Relaxed structures: amorphous Si65Ca35 oxynitride with 29% N

A learned potential made each cell by melting and quenching, and DFT then relaxed it at 0 K.

A cell of the glass, with its volume free (Ca15N18O44Si28), relaxed in r2SCAN+rVV10:
105
Lattice="11.1519 0 0 0 11.1519 0 0 0 11.1519" pbc="T T T"
N 8.331 8.994 0.163
Si 6.681 9.135 0.181
Si 4.887 2.499 0.283
N 1.601 6.196 0.48
O 4.173 6.832 0.48
Si 2.714 7.537 0.528
O 6.591 6.236 0.831
O 5.972 3.408 1.06
O 10.325 0.809 1.153
Ca 0.929 2.778 1.219
O 4.478 1.205 1.263
N 10.654 7.793 1.286
Si 9.097 8.556 1.586
O 6.064 8.697 1.659
Ca 8.033 2.201 2.152
Si 1.951 5.974 2.17
Si 6.628 7.212 2.202
O 0.731 10.079 2.223
N 2.31 7.782 2.286
Ca 9.743 5.44 2.399
O 8.249 7.379 2.405
Si 0.711 8.438 2.388
Si 10.52 10.953 2.408
O 3.199 5.15 2.725
N 9.225 9.888 2.745
Si 4.824 1.097 2.883
O 10.161 3.123 2.918
O 0.683 5.452 3
O 6.393 1.166 3.151
Ca 5.298 4.55 3.166
O 7.849 4.893 3.445
O 5.637 6.849 3.374
N 1.517 2.323 3.569
O 4.201 2.515 3.604
N 3.694 0.083 3.688
O 10.52 0.712 3.735
Ca 4.217 8.757 3.694
O 0.13 8.08 3.88
Si 11.034 2.252 3.986
Si 2.9 1.564 4.148
Si 8.776 10.047 4.438
Ca 2.06 4.668 4.649
O 7.977 8.674 4.817
O 8.038 0.119 5.117
Si 7.679 5.005 5.052
O 6.383 4.105 5.345
Ca 6.694 1.843 5.429
Si 10.997 8.525 5.393
O 10.15 9.916 5.431
O 10.765 2.506 5.587
O 2.875 1.669 5.837
O 7.427 6.451 5.838
O 8.971 4.495 5.91
O 2.065 6.431 6.002
O 3.836 8.682 6.039
O 3.813 4.188 6.124
O 9.991 7.444 6.115
Si 8.329 7.763 6.135
O 1.263 8.878 6.098
Si 2.534 7.855 6.515
Si 3.028 3.012 6.823
O 1.484 3.669 6.826
Ca 2.527 10.776 6.854
O 8.348 2.23 7.019
Si 0.138 2.769 7.111
O 5.493 2.066 7.194
Ca 9.014 0.243 7.284
Si 8.746 3.739 7.373
Ca 5.596 4.487 7.498
O 7.994 8.565 7.496
O 0.549 1.308 7.702
N 10.307 3.767 8.134
Ca 1.116 5.763 8.067
Ca 5.862 9.372 8.091
O 2.493 7.768 8.162
O 7.69 4.447 8.338
N 3.331 2.569 8.425
O 4.276 11.084 8.37
Si 4.714 1.518 8.458
N 1.254 10.124 8.654
O 7.231 11.044 8.774
Si 0.63 0.423 9.213
Si 1.574 8.635 9.342
Ca 9.525 8.997 9.336
N 10.131 0.204 9.573
N 0.242 7.557 9.58
N 1.247 4.024 9.746
O 5.562 5.476 9.662
Si 2.335 2.777 9.835
Si 10.735 4.028 9.884
N 5.49 1.772 9.98
Si 6.819 0.643 10.158
O 5.976 8.102 10.192
N 1.639 1.288 10.315
Ca 7.466 4.333 10.513
N 2.567 8.83 10.697
Ca 3.441 10.907 10.703
Si 9.599 1.178 10.81
O 10.181 2.747 10.782
N 10.101 5.332 10.845
Si 5.494 6.6 10.762
Si 0.025 6.681 11.033
O 5.984 10.548 10.954
N 7.968 1.406 11.092
O 3.428 3.144 11.076

A cell of the glass, with its volume free (Ca15N18O44Si28), relaxed in r2SCAN+rVV10:
105
Lattice="11.0489 0 0 0 11.0489 0 0 0 11.0489" pbc="T T T"
Si 0.048 0.359 0.145
O 9.431 0.37 0.246
N 0.355 4.164 0.271
N 6.491 4.524 0.258
Si 1.191 5.648 0.323
Si 9.547 7.489 0.39
Si 3.986 0.334 0.586
O 3.387 9.838 0.625
O 6.259 7.241 0.831
Ca 4.082 6.827 0.935
O 8.605 3.337 1.399
N 2.995 1.392 1.47
O 5.294 0.105 1.654
O 0.308 0.968 1.66
Ca 7.576 1.085 1.658
Si 7.143 4.004 1.751
O 2.134 7.882 1.802
O 1.649 5.461 2.034
O 9.443 7.575 1.995
Si 2.835 9.259 2.03
O 6.274 2.752 2.29
Si 1.741 0.906 2.472
Ca 7.383 8.181 2.452
Ca 10.382 3.075 2.705
N 4.333 5.131 2.688
O 1.87 10.305 2.861
Ca 4.302 2.636 2.99
Ca 0.296 7.113 2.995
N 4.29 8.929 2.986
N 7.181 5.261 3.081
Si 5.294 10.388 3.113
Si 2.769 5.336 3.217
N 6.919 10.336 3.483
O 8.799 1.324 3.607
O 9.95 5.296 3.587
Si 5.588 5.354 3.836
N 1.397 1.622 3.971
O 4.341 0.264 4.101
O 2.722 6.709 4.149
Si 8.5 5.618 4.16
Si 8.239 0.004 4.295
O 2.277 4.189 4.303
O 9.404 9.869 4.289
Si 3.909 7.886 4.363
N 5.407 7 4.562
N 8.185 7.362 4.785
Si 2.045 2.694 5.05
O 5.461 4.307 5.056
O 10.971 8.041 5.094
Si 9.431 8.521 5.201
Ca 1.317 10.268 5.181
O 3.712 2.347 5.279
Si 4.105 0.805 5.614
O 8.286 4.781 5.582
Si 6.633 7.565 5.591
O 3.253 8.725 5.556
O 7.929 0.209 5.952
O 6.279 9.127 6.03
O 5.583 0.811 6.263
Ca 3.702 4.651 6.444
O 10.755 4.673 6.446
O 3.065 0.095 6.594
Si 6.599 10.623 6.631
N 1.703 2.887 6.663
O 9.15 9.043 6.749
Ca 6.816 3.048 6.789
Si 9.195 4.922 6.962
O 6.619 6.77 7.016
Ca 0.396 7.102 7.111
O 0.262 10.688 7.169
Si 0.858 4.069 7.429
O 9.377 6.384 7.571
Ca 3.766 9.027 7.714
O 1.82 5.418 7.774
Si 10.113 9.9 7.834
O 8.539 3.881 7.971
O 5.44 4.439 7.969
N 4.106 6.711 8.049
Si 5.609 6.04 8.132
O 6.226 10.359 8.209
Ca 1.88 1.012 8.391
Ca 8.191 7.805 8.638
O 10.551 8.569 8.697
O 6.442 1.935 8.769
O 0.125 3.637 8.796
O 9.028 10.66 8.773
N 1.953 8.006 8.873
Si 2.683 6.475 8.953
Si 6.019 0.535 9.41
O 6.491 6.478 9.432
O 2.51 2.944 9.588
Ca 4.764 3.241 9.939
Si 0.717 8.505 9.942
N 4.488 0.688 10.075
O 0.394 1.624 10.202
Si 1.023 3.167 10.156
Ca 9.128 3.939 10.224
Si 8.609 10.356 10.354
N 2.645 5.783 10.488
O 7.114 11.028 10.529
N 0.711 10.049 10.572
N 8.692 8.775 10.763
O 8.6 6.19 10.867
Si 6.918 6.09 10.98
N 0.148 7.111 10.964

A cell of the glass, with its volume free (Ca15N18O44Si28), relaxed in r2SCAN+rVV10:
105
Lattice="11.1766 0 0 0 11.1766 0 0 0 11.1766" pbc="T T T"
O 3.801 4.698 0.417
Ca 10.052 6.662 0.718
O 1.987 10.179 0.739
O 0.286 4.794 1.063
O 8.052 5.7 1.149
O 8.21 1.58 1.422
O 6.402 10.78 1.523
O 9.065 8.555 1.618
Ca 1.971 8.19 1.901
Si 4.033 5.102 1.986
N 5.387 6.095 1.976
Ca 3.886 10.639 2.003
Ca 10.433 1.915 2.245
O 2.545 5.857 2.237
Si 7.438 0.559 2.393
Si 1.227 4.849 2.446
Si 7.043 5.764 2.376
O 4.326 8.492 2.523
N 1.537 3.24 2.794
O 10.974 9.483 2.883
Si 9.332 9.267 3.033
Si 5.326 7.41 3.12
Si 3.103 2.784 3.153
N 4.232 3.992 3.21
O 0.281 5.882 3.302
N 7.053 7.219 3.34
N 8.637 10.816 3.293
N 3.732 1.306 3.42
O 7.238 4.482 3.43
O 2.156 9.807 3.6
O 0.362 0.743 3.895
N 6.684 1.084 3.869
O 9.672 3.193 3.86
Si 0.695 10.376 3.934
Si 5.03 0.923 4.422
Si 8.521 4.11 4.473
N 9.165 8.379 4.516
N 9.167 5.7 4.726
O 4.719 7.012 4.66
Si 8.088 7.053 4.683
Si 7.965 0.249 4.812
Si 10.886 5.773 4.861
N 4.799 10.529 4.93
Ca 5.622 4.073 5.112
O 0.234 9.734 5.447
Ca 11.079 2.307 5.471
Ca 3.105 9.23 5.461
O 0.488 4.592 5.61
O 0.127 7.181 5.618
O 7.352 10.055 5.616
Si 10.317 8.507 5.741
O 5.081 1.93 5.824
O 7.753 3.508 5.774
O 7.025 6.773 5.946
N 8.837 1.033 6.007
Si 5.784 9.981 6.124
Si 5.435 7.109 6.162
N 5.175 8.587 6.862
O 2.385 10.887 6.896
O 4.66 5.842 6.967
Si 8.499 2.261 7.18
N 9.735 8.737 7.314
Si 5.523 1.48 7.358
O 1.435 2.152 7.446
O 5.952 11.055 7.414
N 9.761 3.398 7.623
Ca 0.955 4.519 7.745
Si 2.535 1.001 7.844
O 6.839 2.312 7.817
Ca 0.739 9.639 7.802
Ca 8.215 10.545 7.825
O 9.315 6.059 7.908
N 4.13 1.531 8.293
Si 9.865 7.485 8.446
O 8.973 1.247 8.568
Si 4.138 5.812 8.565
O 0.332 7.321 8.596
Si 9.269 4.602 8.676
O 2.557 6.298 8.765
O 3.994 4.247 9.01
Ca 11.061 1.509 9.138
Ca 4.664 8.937 9.2
O 5.109 6.713 9.41
N 2.307 8.94 9.441
N 2.245 0.541 9.559
O 8.005 4.464 9.643
Si 1.616 7.428 9.643
O 10.653 4.831 9.737
Si 3.9 0.942 9.929
O 9.203 7.741 9.913
O 0.039 10.406 9.927
O 1.72 3.697 10.206
Si 1.669 10.267 10.347
O 7.583 11.081 10.305
Ca 7.944 2.211 10.402
Si 3.36 3.724 10.424
Ca 7.058 6.615 10.461
N 4.78 10.905 10.596
O 6.453 8.817 10.744
O 3.931 2.289 10.874
Si 0.226 3.922 10.876
Ca 9.274 9.754 10.953
O 10.631 2.538 11.099
O 1.105 7.151 11.141
Si 6.313 10.397 11.061

A cell of the glass, with its volume free (Ca15N18O44Si28), relaxed in r2SCAN+rVV10:
105
Lattice="11.1765 0 0 0 11.1765 0 0 0 11.1765" pbc="T T T"
Si 4.512 3.185 0.139
N 1.191 3.572 0.14
Si 8.619 1.188 0.531
O 6.307 7.719 0.515
O 8.748 6.733 0.615
N 8.281 2.789 0.806
N 6.593 5.059 0.852
O 7.673 0.027 0.981
O 0.031 5.798 1.034
Si 10.273 7.167 0.993
Si 4.742 8.241 0.958
Si 7.26 6.545 1.21
O 4.054 6.746 1.338
Ca 0.67 1.476 1.545
Si 0.846 4.469 1.527
Ca 0.98 9.199 1.544
O 4.457 3.158 1.8
O 2.497 11.059 1.779
O 4.985 9.145 2.247
N 11.007 3.467 2.42
N 2.339 4.8 2.45
O 10.346 7.876 2.431
Ca 7.316 9.701 2.519
Ca 6.803 3.326 2.574
Si 3.042 6.382 2.572
O 11.018 10.92 2.612
O 7.248 6.982 2.805
O 1.999 7.548 2.846
Si 3.257 3.444 2.967
Si 2.986 0.439 3.202
O 2.431 2.043 3.217
O 8.695 4.815 3.197
O 4.571 0.662 3.296
Si 10.028 3.957 3.627
O 6.955 1.559 3.88
O 4.114 6.33 3.87
Si 7.733 5.942 4.022
Si 10.437 10.576 4.043
O 8.917 10.133 4.13
Ca 11.127 7.147 4.345
Si 5.757 0.652 4.427
O 4.008 3.795 4.399
Ca 4.392 8.638 4.376
N 6.475 4.869 4.461
O 2.548 10.701 4.532
O 9.424 2.756 4.633
O 0.24 9.373 4.695
O 6.078 10.265 4.707
O 10.755 4.898 4.761
Si 4.88 5.185 4.761
O 10.847 0.611 5.118
N 8.555 6.856 5.136
Si 1.649 9.63 5.498
O 2.474 8.275 5.641
Ca 7.301 2.852 5.688
O 5.279 1.347 5.824
Si 10.232 1.911 5.797
Ca 7.906 9.078 5.798
O 5.777 8.031 6.118
O 4.58 5.567 6.346
Si 10.714 4.669 6.425
N 0.151 3.015 6.543
O 8.999 1.508 6.831
Si 8.564 6.518 6.788
O 0.423 5.9 6.877
N 9.095 4.81 7.048
O 1.148 10.146 6.962
Ca 3.997 2.631 7.1
Si 5.515 6.84 7.182
Ca 5.341 10.558 7.187
Ca 2.464 6.452 7.305
O 7.529 10.564 7.423
O 2.099 1.239 7.548
O 9.262 7.782 7.491
N 7.013 6.092 7.606
Si 1.099 2.537 7.906
O 6.645 3.36 7.872
Si 8.527 0.438 8.028
Si 7.769 4.65 8.193
Si 2.013 10.826 8.205
N 4.49 7.287 8.416
N 3.491 10.086 8.44
O 5.138 1.303 8.539
N 2.163 3.686 8.529
O 9.837 10.93 8.702
O 1.963 7.862 8.925
Ca 10.975 8.498 8.875
O 11.123 2.036 8.967
Si 6.351 2.172 9.063
Si 3.461 8.492 9.147
O 7.781 1.358 9.185
Si 10.902 0.544 9.727
N 1.172 10.886 9.688
N 8.223 4.442 9.75
Si 2.391 3.56 10.191
Ca 5.171 6.191 10.301
N 5.98 2.927 10.545
Ca 10.167 3.507 10.595
O 3.352 2.172 10.715
O 3.723 4.508 10.678
Ca 3.497 11.028 10.745
N 3.944 8.748 10.78
N 10.164 0.999 11.143
Si 7.367 3.9 11.076
O 10.886 8.167 11.075

A cell of the glass, with its volume free (Ca15N18O44Si28), relaxed in r2SCAN+rVV10:
105
Lattice="11.1332 0 0 0 11.1332 0 0 0 11.1332" pbc="T T T"
O 8.668 1.123 0.172
O 6.997 9.676 0.153
N 0.739 5.312 0.258
O 10.923 2.625 0.414
O 4.411 10.013 0.477
Si 5.866 10.743 0.502
O 8.741 5.6 0.884
Ca 4.37 5.221 1.08
Si 9.618 7.067 1.133
O 3.762 1.533 1.232
Si 7.878 4.12 1.154
O 0.224 9.463 1.157
Si 9.632 1.93 1.256
Ca 8.907 10.082 1.256
O 6.474 4.476 1.92
O 4.715 7.326 1.891
O 8.578 7.979 1.918
Si 0.881 5.649 1.962
O 6.054 0.246 2.063
O 10.33 0.773 2.121
N 8.802 3.103 2.091
N 11.055 7.03 2.178
Ca 1.196 1.893 2.416
Ca 6.937 6.695 2.398
Si 0.648 8.592 2.51
O 2.348 8.678 2.457
Ca 3.688 10.746 2.543
O 3.69 3.796 2.617
Ca 5.444 2.498 2.74
N 2.456 6.081 2.659
N 0.823 4.193 2.847
Si 3.413 7.467 2.836
Si 2.442 4.49 3.343
O 8.081 10.329 3.367
Si 6.581 10.788 3.548
O 2.847 1.401 3.882
O 0.309 9.329 3.876
N 5.328 9.786 3.971
Ca 9.882 3.912 4.098
O 8.409 5.664 4.262
O 6.462 1.094 4.385
O 3.803 7.705 4.436
Ca 9.914 10.978 4.383
O 6.306 7.182 4.457
O 11.039 1.904 4.57
O 2.66 4.059 4.907
Si 5.273 8.413 4.862
Si 3.066 2.416 5.116
Si 7.462 6.349 5.32
N 4.605 2.488 5.753
Ca 1.706 9.088 5.801
Si 6.026 1.61 5.901
Si 0.356 1.575 6.097
O 6.475 5.286 6.143
O 1.924 2.068 6.301
N 7.36 2.651 6.413
Ca 3.984 5.278 6.442
O 8.005 7.492 6.355
O 0.33 11.104 6.36
N 8.664 0.233 6.49
O 2.285 6.747 6.558
N 5.508 8.586 6.554
O 0.1 5.128 6.836
O 0.035 7.957 6.949
O 3.258 10.368 6.97
N 5.822 0.255 7.078
N 10.323 2.508 7.079
Si 8.734 1.796 7.151
Si 7.204 4.184 7.167
Si 0.836 6.577 7.219
Si 6.95 8.145 7.437
Si 4.766 9.956 7.36
Si 7.44 11.077 7.641
Ca 3.602 1.599 7.744
Si 10.244 4.13 7.697
N 8.687 4.706 7.664
Ca 10.208 9.806 7.782
O 3.273 3.973 8.045
O 7.658 9.513 8.075
O 6.1 4.158 8.393
N 7.994 1.244 8.711
O 6.827 7.2 8.698
O 0.921 6.372 8.851
O 4.781 9.481 8.905
O 10.589 4.113 9.333
Si 3.174 4.095 9.606
Ca 8.567 6.073 9.576
O 0.419 9.828 9.642
O 3.371 1.039 9.802
Ca 2.832 10.053 9.867
Si 6.052 4.245 10.021
O 1.857 3.297 10.142
O 3.078 5.685 10.178
Si 7.507 1.731 10.282
Si 1.563 6.356 10.295
Ca 5.625 8.057 10.431
N 4.542 3.459 10.456
Si 0.393 3.803 10.617
N 5.961 1.086 10.738
N 7.454 3.459 10.675
O 6.029 5.727 10.658
N 9.993 7.699 10.728
O 1.693 7.889 10.828
Si 0.186 8.724 10.77
Si 4.342 1.746 10.873

A cell of the glass, with its volume free (Ca15N18O44Si28), relaxed in r2SCAN+rVV10:
105
Lattice="11.1434 0 0 0 11.1434 0 0 0 11.1434" pbc="T T T"
O 6.213 5.215 0.035
N 5.011 7.473 0.032
Si 6.825 3.675 0.055
Si 7.218 9.845 0.359
Si 2.186 5.826 0.548
O 8.061 8.413 0.519
N 10.861 8.902 0.491
O 8.306 10.986 0.846
Si 0.64 10.498 0.945
N 3.663 5.218 1.047
Si 5.105 6.11 0.984
O 2.013 2.553 1.077
Si 1.152 8.115 1.085
N 5.703 10.198 1.082
O 6.33 2.967 1.428
Si 9.486 8.385 1.367
N 1.001 6.458 1.624
O 9.646 6.832 1.826
N 1.749 9.49 1.847
N 10.869 0.423 1.866
O 10.65 4.272 2.032
Ca 8.585 3.236 2.248
Si 9.307 11.124 2.244
Ca 6.287 0.898 2.352
Si 10.782 5.818 2.504
O 5.757 6.136 2.499
Ca 3.836 3.343 2.616
N 9.273 9.427 2.746
Ca 3.894 9.741 2.664
Ca 0.628 2.4 2.809
O 4.104 0.995 3.044
O 8.452 1.099 3.064
N 8.301 5.116 3.386
Si 7.01 6.177 3.543
O 7.455 7.727 3.633
O 11.096 6.038 4.073
Ca 0.489 9.385 4.092
O 2.197 3.314 4.205
Si 8.628 8.739 4.186
O 2.635 8.529 4.287
Si 4.488 1.285 4.635
O 4.801 2.866 4.771
O 10.077 11.012 4.776
N 5.85 0.368 4.938
O 5.139 8.813 4.909
Si 8.158 4.694 5.018
O 7.657 9.697 5.115
O 6.678 5.682 5.159
N 9.754 8.086 5.241
O 0.518 1.847 5.303
O 7.784 3.176 5.317
Ca 8.14 1.015 5.488
Si 2.066 2.368 5.476
Si 10.461 6.568 5.504
Si 3.645 8.359 5.493
Si 6.086 10.008 5.535
N 3.036 0.922 5.55
Si 10.885 0.545 5.963
N 9.289 5.42 6.077
O 3.799 6.943 6.253
O 0.918 10.519 6.25
Ca 5.825 3.831 6.577
O 3.332 9.477 6.636
Si 2.501 10.841 6.634
O 0.419 6.729 6.679
Ca 7.621 7.638 6.714
O 2.218 2.931 7.052
O 9.975 1.042 7.156
O 6.146 9.782 7.158
Si 4.385 6.512 7.725
Si 9.094 5.167 7.808
O 4.064 4.933 7.876
Ca 1.422 5.18 7.933
Ca 10.604 8.613 7.865
O 4.601 2.208 8.033
O 7.841 4.167 7.991
O 5.918 6.885 7.957
O 8.531 9.515 8.05
N 2.533 0.346 8.194
Si 2.967 1.959 8.194
N 7.13 0.93 8.355
O 8.872 6.674 8.446
Si 7.199 10.356 8.36
O 10.423 4.49 8.487
Ca 9.24 2.317 8.841
O 3.421 7.182 8.878
O 1.202 9.254 8.986
Si 5.804 1.631 9.069
Si 2.145 10.404 9.519
O 2.512 2.52 9.651
O 6.057 3.045 9.892
Ca 7.072 7.15 9.872
N 6.579 9.788 9.887
Ca 3.979 4.218 10.019
N 3.628 9.657 10.128
O 4.933 0.804 10.176
O 1.658 5.1 10.348
Si 3.708 7.977 10.279
O 11.089 2.448 10.408
Si 5.082 10.379 10.625
N 1.45 0.195 10.798
Si 1.405 1.936 10.846
Ca 10.571 4.528 10.782
O 8.421 3.653 11.08
O 2.324 7.494 11.134
